Relaxed crystal structures

ScSbO4 (I41/a), relaxed in r2SCAN:
{"group": "I4_1/a", "origin": 2, "cell": {"a": 5.012, "c": 10.663}, "sites": [["Sc", "4b", 0, 0.25, 0.625], ["Sb", "4a", 0, 0.25, 0.125], ["O", "16f", 0.2009, 0.9902, 0.2152]]}

Pd3ScO4 (Pm-3n), relaxed in r2SCAN:
{"group": "Pm-3n", "cell": {"a": 5.741}, "sites": [["Sc", "2a", 0, 0, 0], ["Pd", "6c", 0.25, 0, 0.5], ["O", "8e", 0.25, 0.25, 0.25]]}

MnScO4 (I41/a), relaxed in r2SCAN:
{"group": "I4_1/a", "origin": 2, "cell": {"a": 4.796, "c": 10.706}, "sites": [["Sc", "4b", 0, 0.25, 0.625], ["Mn", "4a", 0, 0.25, 0.125], ["O", "16f", 0.1588, 0.989, 0.2059]]}
